Relaxed structures: Ge/Si0.3125Ge0.6875 on Si0.75Ge0.25(001)

Each layer is strained to the substrate's lattice, and an alloy is one quasirandom cell.

A superlattice of the two layers (Ge82Si14), relaxed in r2SCAN:
96
Lattice="7.7584 0 0 0 7.7584 0 0 0 34.2371" pbc="T T T"
Ge 3.88 0.026 0.705
Ge 7.757 0.005 0.745
Ge 0.006 3.874 0.734
Ge 3.872 3.852 0.696
Ge 1.949 0.005 2.167
Ge 5.809 0.006 2.168
Ge 1.948 3.874 2.166
Ge 5.81 3.873 2.154
Ge 1.943 1.94 3.614
Ge 5.815 1.943 3.611
Ge 1.948 5.818 3.603
Ge 5.81 5.815 3.598
Ge 7.758 1.94 5.05
Ge 7.757 5.818 5.038
Ge 3.88 1.941 5.056
Ge 3.88 5.818 5.052
Ge 0 3.882 6.49
Ge 3.879 3.88 6.495
Ge -0.001 7.756 6.488
Ge 3.88 7.758 6.493
Ge 1.94 3.88 7.935
Ge 5.819 3.88 7.935
Ge 1.94 7.757 7.935
Ge 5.819 7.757 7.935
Ge 1.94 1.94 9.378
Ge 5.818 1.94 9.377
Ge 1.941 5.818 9.379
Ge 5.818 5.819 9.378
Ge 3.88 1.94 10.825
Ge 7.757 1.94 10.816
Ge 3.88 5.818 10.824
Ge 7.758 5.818 10.816
Ge 0 0 12.255
Ge 3.882 3.881 12.273
Ge 7.755 3.88 12.257
Ge 3.879 7.757 12.269
Ge 1.931 3.881 13.703
Ge 5.827 3.881 13.715
Ge 1.932 7.757 13.704
Ge 5.827 7.757 13.704
Ge 1.93 1.941 15.141
Ge 5.83 1.934 15.15
Ge 1.925 5.818 15.147
Ge 5.833 5.825 15.157
Ge 0.004 1.935 16.612
Ge 3.876 1.938 16.566
Ge 0.005 5.824 16.63
Ge 3.875 5.822 16.568
Si 0.025 0.009 18.02
Ge 3.852 0.003 18.011
Si 0 3.87 17.998
Ge 3.88 3.878 18
Si 1.917 0.01 19.399
Ge 5.841 0.007 19.402
Ge 1.91 3.87 19.408
Ge 5.85 3.872 19.412
Ge 1.951 1.908 20.84
Ge 5.83 5.824 20.837
Ge 1.928 5.851 20.8
Ge 5.805 1.935 20.865
Si 3.873 1.935 22.248
Ge 3.867 5.822 22.244
Ge 0.004 1.909 22.294
Ge 0.013 5.851 22.273
Ge 3.873 0.027 23.665
Ge 0.01 3.89 23.685
Ge 3.868 3.851 23.66
Si 0.006 7.749 23.69
Ge 1.913 0.002 25.107
Ge 1.94 3.876 25.134
Ge 5.817 3.903 25.107
Ge 5.845 7.734 25.081
Si 1.904 1.933 26.508
Ge 5.859 1.93 26.513
Si 1.956 5.825 26.502
Si 5.802 5.829 26.507
Si 3.876 5.832 27.843
Si 0.032 1.934 27.918
Ge 3.85 1.928 27.866
Ge 0.005 5.823 27.895
Ge 3.876 3.912 29.247
Si 0.03 0.023 29.289
Si 0.007 3.855 29.265
Ge 3.848 7.726 29.285
Ge 5.843 0.005 30.669
Ge 1.919 3.881 30.674
Ge 5.842 3.873 30.664
Si 1.916 7.756 30.678
Ge 1.964 1.913 32.097
Ge 5.792 1.94 32.123
Ge 1.924 5.846 32.088
Ge 5.834 5.818 32.099
Ge 0.005 1.936 33.53
Si 3.872 1.935 33.523
Ge 0.002 5.823 33.549
Ge 3.876 5.822 33.516
